Relaxed structures: Fm-3m PbF2(111) on P21/m HfS3(001)

5 cells of PbF2(111) on 4 of HfS3(001), with [1-21] along [010]; the film is strained by −0.5% and −2.2% in the plane and +1.6% along its normal. The learned potential PET-MAD placed the film on the substrate, for up to three pairs of terminations. DFT then relaxed up to 6 Å on each side of the interface, with the rest of the substrate held and the rest of the film rigid, and the same atoms of each slab alone.

The interface (60 F, 24 Hf, 30 Pb and 72 S atoms), relaxed in r2SCAN+rVV10:
186
Lattice="-7.1818 0 0 -3.5909 -10.1914 0 0 0 60.48" pbc="T T F"
S -9.88 -8.275 7.73
S -6.289 -8.275 7.73
S -6.282 -5.255 7.72
S -2.692 -5.255 7.72
S -6.289 -3.179 7.73
S -2.698 -3.179 7.73
S -6.282 -0.159 7.72
S -2.692 -0.159 7.72
Hf -8.081 -9.314 9.279
Hf -4.49 -9.314 9.279
Hf -8.081 -4.219 9.279
Hf -4.49 -4.219 9.279
S -8.081 -6.766 10.179
S -4.49 -6.766 10.179
S -4.49 -1.671 10.179
S -0.899 -1.671 10.179
S -9.876 -9.317 11.127
S -6.285 -9.317 11.127
S -6.285 -4.221 11.127
S -2.694 -4.221 11.127
Hf -6.284 -6.768 12.024
Hf -2.693 -6.768 12.024
Hf -6.284 -1.672 12.024
Hf -2.693 -1.672 12.024
S -8.079 -7.812 13.57
S -4.489 -7.812 13.57
S -8.079 -5.739 13.585
S -4.489 -5.739 13.585
S -8.079 -2.716 13.57
S -4.489 -2.716 13.57
S -4.489 -0.643 13.585
S -0.898 -0.643 13.585
S -9.875 -9.167 16.627
S -6.284 -9.167 16.627
S -6.284 -7.094 16.643
S -2.693 -7.094 16.643
S -6.284 -4.071 16.627
S -2.693 -4.071 16.627
S -6.284 -1.998 16.643
S -2.693 -1.998 16.643
Hf -8.079 -8.138 18.188
Hf -4.489 -8.138 18.188
Hf -8.079 -3.042 18.188
Hf -4.489 -3.042 18.188
S -8.079 -5.589 19.09
S -4.489 -5.589 19.09
S -4.489 -0.493 19.09
S -0.898 -0.493 19.09
S -9.875 -8.138 20.041
S -6.284 -8.138 20.041
S -6.284 -3.043 20.041
S -2.693 -3.043 20.041
Hf -6.284 -5.589 20.943
Hf -2.693 -5.589 20.943
Hf -6.284 -0.494 20.943
Hf -2.693 -0.494 20.943
S -8.079 -9.656 22.504
S -4.489 -9.656 22.504
S -8.08 -6.633 22.488
S -4.489 -6.633 22.488
S -8.079 -4.561 22.504
S -4.489 -4.561 22.504
S -4.489 -1.538 22.488
S -0.898 -1.538 22.488
S -9.875 -7.988 25.546
S -6.284 -7.988 25.546
S -6.284 -2.892 25.546
S -2.693 -2.892 25.546
S -6.284 -5.915 25.561
S -2.693 -5.915 25.561
S -6.284 -0.819 25.561
S -2.693 -0.819 25.561
Hf -8.079 -6.959 27.107
Hf -4.489 -6.959 27.107
Hf -4.489 -1.863 27.107
Hf -0.898 -1.863 27.107
S -8.079 -9.507 28.013
S -4.49 -9.506 28.013
S -8.081 -4.41 28.013
S -4.488 -4.41 28.013
S -6.284 -6.957 28.962
S -2.693 -6.961 28.962
S -6.283 -1.863 28.964
S -2.694 -1.863 28.962
Hf -9.875 -9.514 29.867
Hf -6.282 -9.5 29.868
Hf -6.284 -4.403 29.867
Hf -2.691 -4.417 29.868
S -8.098 -8.462 31.411
S -4.473 -8.472 31.426
S -4.507 -5.456 31.41
S -8.062 -5.446 31.426
S -8.09 -3.364 31.414
S -4.478 -3.378 31.43
S -0.907 -0.362 31.414
S -4.479 -0.349 31.428
F -9.928 -9.974 34.043
F -6.338 -3.9 34.046
F -2.752 -1.841 34.031
F -6.347 -7.96 34.056
F -2.758 -5.911 34.055
Pb -5.131 -1.842 34.741
Pb -5.139 -10.001 34.772
Pb -8.739 -7.945 34.767
Pb -5.149 -5.928 34.769
Pb -1.548 -3.872 34.774
F -7.525 -10.01 35.692
F -3.935 -7.96 35.708
F -7.524 -5.916 35.706
F -3.934 -3.865 35.694
F -7.523 -1.839 35.692
F -5.155 -9.999 37.24
F -1.565 -3.873 37.244
F -5.153 -1.84 37.225
F -8.742 -7.957 37.251
F -5.15 -5.914 37.252
Pb -7.537 -9.995 38.173
Pb -3.944 -7.954 38.18
Pb -7.534 -5.918 38.178
Pb -3.946 -3.876 38.173
Pb -7.531 -1.841 38.175
F -9.917 -9.993 39.066
F -6.326 -7.955 39.066
F -2.735 -5.917 39.066
F -6.326 -3.879 39.066
F -2.735 -1.84 39.066
F -7.54 -9.992 40.756
F -3.949 -7.954 40.756
F -7.54 -5.915 40.756
F -3.949 -3.877 40.756
F -7.54 -1.839 40.756
Pb -9.925 -9.994 41.64
Pb -6.334 -7.956 41.64
Pb -2.743 -5.918 41.64
Pb -6.334 -3.88 41.64
Pb -2.743 -1.841 41.64
F -5.129 -9.993 42.525
F -8.72 -7.955 42.525
F -5.129 -5.917 42.525
F -1.538 -3.879 42.525
F -5.129 -1.84 42.525
F -9.934 -9.992 44.214
F -6.343 -7.954 44.214
F -2.752 -5.915 44.214
F -6.343 -3.877 44.214
F -2.752 -1.839 44.214
Pb -5.137 -9.994 45.099
Pb -8.727 -7.956 45.099
Pb -5.137 -5.918 45.099
Pb -1.546 -3.88 45.099
Pb -5.137 -1.841 45.099
F -7.523 -9.993 45.983
F -3.932 -7.955 45.983
F -7.523 -5.917 45.983
F -3.932 -3.879 45.983
F -7.523 -1.84 45.983
F -5.146 -9.992 47.673
F -8.737 -7.954 47.673
F -5.146 -5.915 47.673
F -1.555 -3.877 47.673
F -5.146 -1.839 47.673
Pb -7.534 -9.993 48.576
Pb -3.943 -7.955 48.576
Pb -7.534 -5.916 48.576
Pb -3.943 -3.878 48.576
Pb -7.534 -1.84 48.576
F -9.916 -9.992 49.519
F -6.325 -7.954 49.519
F -2.734 -5.915 49.519
F -6.325 -3.877 49.519
F -2.734 -1.839 49.519
F -7.545 -9.991 51.062
F -3.954 -7.953 51.062
F -7.545 -5.915 51.062
F -3.954 -3.876 51.062
F -7.545 -1.838 51.062
Pb -9.935 -9.995 52.016
Pb -6.344 -7.957 52.016
Pb -2.753 -5.919 52.016
Pb -6.344 -3.88 52.016
Pb -2.753 -1.842 52.016
F -5.141 -9.991 52.746
F -8.732 -7.953 52.746
F -5.141 -5.915 52.746
F -1.55 -3.877 52.746
F -5.141 -1.838 52.746

The strained slab of Fm-3m PbF2(111) alone (60 F and 30 Pb atoms), relaxed in r2SCAN+rVV10:
90
Lattice="-7.1818 0 0 -3.5909 -10.1914 0 0 0 32" pbc="T T F"
F -9.927 -9.995 6.667
F -6.336 -7.954 6.662
F -2.744 -5.918 6.666
F -6.335 -3.879 6.668
F -2.742 -1.84 6.666
Pb -5.135 -9.992 7.388
Pb -8.726 -7.956 7.387
Pb -5.133 -5.917 7.387
Pb -1.544 -3.88 7.389
Pb -5.132 -1.841 7.389
F -7.517 -9.992 8.326
F -3.927 -7.954 8.327
F -7.517 -5.918 8.325
F -3.927 -3.88 8.327
F -7.518 -1.839 8.323
F -5.147 -9.993 9.857
F -8.738 -7.955 9.856
F -5.146 -5.916 9.856
F -1.556 -3.879 9.858
F -5.146 -1.84 9.858
Pb -7.529 -9.993 10.806
Pb -3.938 -7.955 10.807
Pb -7.529 -5.917 10.806
Pb -3.938 -3.878 10.807
Pb -7.528 -1.84 10.805
F -9.913 -9.994 11.697
F -6.322 -7.955 11.697
F -2.731 -5.917 11.697
F -6.322 -3.879 11.697
F -2.731 -1.841 11.697
F -7.535 -9.992 13.386
F -3.944 -7.954 13.386
F -7.535 -5.916 13.386
F -3.944 -3.877 13.386
F -7.535 -1.839 13.386
Pb -9.92 -9.995 14.271
Pb -6.329 -7.956 14.271
Pb -2.738 -5.918 14.271
Pb -6.329 -3.88 14.271
Pb -2.738 -1.842 14.271
F -5.125 -9.994 15.155
F -8.716 -7.955 15.155
F -5.125 -5.917 15.155
F -1.534 -3.879 15.155
F -5.125 -1.841 15.155
F -9.929 -9.992 16.845
F -6.338 -7.954 16.845
F -2.747 -5.916 16.845
F -6.338 -3.877 16.845
F -2.747 -1.839 16.845
Pb -5.132 -9.995 17.729
Pb -8.723 -7.956 17.729
Pb -5.132 -5.918 17.729
Pb -1.541 -3.88 17.729
Pb -5.132 -1.842 17.729
F -7.519 -9.994 18.614
F -3.928 -7.955 18.614
F -7.519 -5.917 18.614
F -3.928 -3.879 18.614
F -7.519 -1.841 18.614
F -5.141 -9.992 20.303
F -8.732 -7.954 20.303
F -5.141 -5.916 20.303
F -1.55 -3.877 20.303
F -5.141 -1.839 20.303
Pb -7.529 -9.993 21.206
Pb -3.938 -7.955 21.206
Pb -7.529 -5.917 21.206
Pb -3.938 -3.878 21.206
Pb -7.529 -1.84 21.206
F -9.911 -9.992 22.149
F -6.32 -7.954 22.149
F -2.729 -5.916 22.149
F -6.32 -3.878 22.149
F -2.729 -1.839 22.149
F -7.541 -9.992 23.693
F -3.95 -7.954 23.693
F -7.541 -5.915 23.693
F -3.95 -3.877 23.693
F -7.541 -1.839 23.693
Pb -9.93 -9.996 24.646
Pb -6.339 -7.957 24.646
Pb -2.749 -5.919 24.646
Pb -6.339 -3.881 24.646
Pb -2.749 -1.842 24.646
F -5.137 -9.992 25.377
F -8.727 -7.954 25.377
F -5.137 -5.915 25.377
F -1.546 -3.877 25.377
F -5.137 -1.839 25.377
